Relaxed structures: P4/nmm CaHBr(001) on Fd-3m ZnAl2O4(100)

2 cells of CaHBr(001) on 1 of ZnAl2O4(100), with [1-10] along [011]; the film is strained by +5.0% and +5.0% in the plane and −10.4% along its normal. The learned potential PET-MAD placed the film on the substrate, for up to three pairs of terminations. DFT then relaxed up to 6 Å on each side of the interface, with the rest of the substrate held and the rest of the film rigid, and the same atoms of each slab alone.

The interface (18 Al, 12 Br, 12 Ca, 12 H, 36 O and 9 Zn atoms), relaxed in r2SCAN+rVV10:
99
Lattice="5.7 0 0 0 5.7 0 0 0 53.76" pbc="T T F"
O 1.222 3.282 7.446
O 4.199 5.044 7.938
Al 5.586 4.091 8.027
Zn 2.373 2.898 8.834
O 5.65 1.139 9.741
Al 4.188 5.674 9.66
O 0.074 4.367 9.802
O 2.756 1.27 9.867
O 2.735 4.435 10.028
Al 1.321 0.015 10.087
Zn 5.686 2.701 10.869
O 4.08 0.008 11.73
O 1.575 0.033 11.875
Al 2.866 1.433 11.893
Al 2.852 4.278 11.893
O 1.579 2.838 12.001
O 4.114 2.848 11.993
Zn 5.621 0 12.907
O 2.85 1.587 13.792
O 2.85 4.113 13.792
Al 1.425 2.85 13.906
Al 4.275 2.85 13.906
O 0 1.587 14.021
O 0 4.113 14.021
Zn 2.85 0 14.914
O 1.263 2.85 15.807
O 4.437 2.85 15.807
Al 0 1.425 15.921
Al 0 4.275 15.921
O 1.263 0 16.036
O 4.437 0 16.036
Zn 2.85 2.85 16.929
O 0 1.263 17.822
O 0 4.437 17.822
Al 1.425 0 17.937
Al 4.275 0 17.937
O 2.85 1.263 18.051
O 2.85 4.437 18.051
Zn 0 2.85 18.944
O 1.587 0 19.837
O 4.113 0 19.837
Al 2.85 1.425 19.952
Al 2.85 4.275 19.952
O 1.587 2.85 20.066
O 4.113 2.85 20.066
Zn 0.001 5.628 20.958
O 2.855 1.584 21.858
O 2.851 4.111 21.866
O 5.692 1.578 21.996
Al 1.426 2.854 21.975
Al 4.275 2.862 21.96
O 0.002 4.077 22.125
Zn 2.953 5.692 22.986
Al 5.67 1.325 23.792
O 1.259 2.749 23.88
O 4.43 2.766 23.933
O 4.533 5.664 24.049
O 1.297 0.029 24.08
Al 5.66 4.207 24.17
Zn 2.841 2.444 25.008
Al 1.576 5.547 25.84
O 0.403 4.272 25.957
O 2.684 1.071 26.257
Br 3.115 3.986 27.192
Br 5.625 1.303 27.259
Ca 0.116 4.053 28.306
Ca 2.958 1.245 28.488
H 1.529 2.674 29.645
H 1.532 5.471 29.591
H 4.382 2.678 29.661
H 4.375 5.469 29.652
Ca 0.101 1.221 30.868
Ca 2.959 4.077 30.915
Br 2.955 1.225 32.065
Br 0.105 4.075 32.065
Br 0.105 1.226 34.352
Br 2.955 4.076 34.352
Ca 2.954 1.225 35.523
Ca 0.104 4.075 35.523
H 1.529 2.65 36.739
H 4.378 2.651 36.739
H 1.528 5.501 36.739
H 4.379 5.5 36.739
Ca 0.104 1.226 37.955
Ca 2.954 4.076 37.955
Br 2.955 1.225 39.126
Br 0.105 4.075 39.126
Br 0.105 1.226 41.413
Br 2.955 4.076 41.413
Ca 2.949 1.229 42.585
Ca 0.099 4.079 42.585
H 1.526 2.655 43.807
H 4.376 2.656 43.807
H 1.526 5.506 43.807
H 4.376 5.505 43.807
Ca 0.102 1.234 45.025
Ca 2.953 4.084 45.025
Br 2.955 1.236 46.292
Br 0.105 4.086 46.292

The strained slab of P4/nmm CaHBr(001) alone (12 Br, 12 Ca and 12 H atoms), relaxed in r2SCAN+rVV10:
36
Lattice="5.7 0 0 0 5.7 0 0 0 33.6" pbc="T T F"
Br 0.101 1.229 7.241
Br 2.952 4.08 7.246
Ca 2.947 1.23 8.515
Ca 0.096 4.082 8.514
H 1.523 2.654 9.731
H 4.372 2.653 9.73
H 1.521 5.503 9.732
H 4.373 5.503 9.731
Ca 0.098 1.229 10.962
Ca 2.948 4.078 10.954
Br 2.951 1.225 12.132
Br 0.101 4.075 12.132
Br 0.101 1.226 14.419
Br 2.951 4.076 14.419
Ca 2.95 1.225 15.59
Ca 0.1 4.075 15.59
H 1.524 2.65 16.806
H 4.374 2.651 16.806
H 1.524 5.501 16.806
H 4.374 5.5 16.806
Ca 0.099 1.226 18.022
Ca 2.949 4.076 18.022
Br 2.951 1.225 19.193
Br 0.101 4.075 19.193
Br 0.101 1.226 21.48
Br 2.951 4.076 21.48
Ca 2.944 1.229 22.652
Ca 0.094 4.079 22.652
H 1.522 2.655 23.874
H 4.371 2.656 23.874
H 1.521 5.506 23.874
H 4.372 5.505 23.874
Ca 0.098 1.234 25.092
Ca 2.948 4.084 25.092
Br 2.95 1.236 26.359
Br 0.1 4.086 26.359

The interface (18 Al, 12 Br, 12 Ca, 12 H, 36 O and 9 Zn atoms), relaxed in r2SCAN+rVV10:
99
Lattice="5.7 0 0 0 5.7 0 0 0 51.84" pbc="T T F"
O 1.256 3.025 6.513
O 4.095 4.468 7.022
Al 5.627 3.745 7.188
Zn 2.728 3.066 7.654
O 5.605 1.133 8.691
Al 4.187 5.597 8.75
O 2.794 1.261 8.834
O 0.087 4.39 8.847
Al 1.339 0.062 9.061
O 2.712 4.457 9.078
Zn 5.699 2.673 9.897
O 4.083 0.008 10.754
O 1.557 0.072 10.865
Al 2.865 1.448 10.879
Al 2.824 4.289 10.916
O 1.567 2.847 11.024
O 4.112 2.855 11.005
Zn 5.629 0.003 11.925
O 2.85 1.587 12.806
O 2.85 4.113 12.806
Al 1.425 2.85 12.92
Al 4.275 2.85 12.92
O 0 1.587 13.035
O 0 4.113 13.035
Zn 2.85 0 13.928
O 1.263 2.85 14.821
O 4.437 2.85 14.821
Al 0 1.425 14.936
Al 0 4.275 14.936
O 1.263 0 15.05
O 4.437 0 15.05
Zn 2.85 2.85 15.943
O 0 1.263 16.836
O 0 4.437 16.836
Al 1.425 0 16.951
Al 4.275 0 16.951
O 2.85 1.263 17.065
O 2.85 4.437 17.065
Zn 0 2.85 17.959
O 1.587 0 18.852
O 4.113 0 18.852
Al 2.85 1.425 18.966
Al 2.85 4.275 18.966
O 1.587 2.85 19.081
O 4.113 2.85 19.081
Zn 0.001 0.072 19.973
O 2.85 1.589 20.881
O 2.856 4.117 20.873
Al 1.427 2.846 20.989
Al 4.274 2.838 20.975
O 5.691 4.121 21.01
O 0.002 1.623 21.138
Zn 2.953 0.009 22.001
Al 5.671 4.375 22.806
O 4.43 2.934 22.948
O 1.26 2.951 22.895
O 4.534 0.036 23.064
O 1.298 5.671 23.095
Al 5.661 1.493 23.184
Zn 2.841 3.256 24.023
Al 1.577 0.152 24.855
O 0.405 1.428 24.971
O 2.686 4.63 25.271
Br 3.116 1.714 26.207
Br 5.627 4.398 26.273
Ca 0.119 1.648 27.32
Ca 2.961 4.456 27.502
H 1.535 0.23 28.606
H 4.378 0.232 28.667
H 1.532 3.027 28.66
H 4.385 3.023 28.675
Ca 2.962 1.624 29.93
Ca 0.104 4.479 29.883
Br 0.108 1.626 31.08
Br 2.958 4.476 31.08
Br 2.959 1.627 33.367
Br 0.109 4.477 33.367
Ca 0.107 1.627 34.538
Ca 2.958 4.476 34.538
H 1.532 0.202 35.754
H 4.382 0.202 35.754
H 1.532 3.052 35.754
H 4.382 3.052 35.754
Ca 2.957 1.628 36.97
Ca 0.107 4.478 36.97
Br 0.108 1.626 38.141
Br 2.958 4.476 38.141
Br 2.959 1.627 40.428
Br 0.109 4.477 40.428
Ca 0.102 1.63 41.6
Ca 2.952 4.48 41.6
H 1.529 0.207 42.822
H 4.379 0.207 42.822
H 1.529 3.057 42.822
H 4.38 3.057 42.822
Ca 2.956 1.636 44.04
Ca 0.106 4.486 44.04
Br 0.108 1.637 45.307
Br 2.958 4.487 45.307
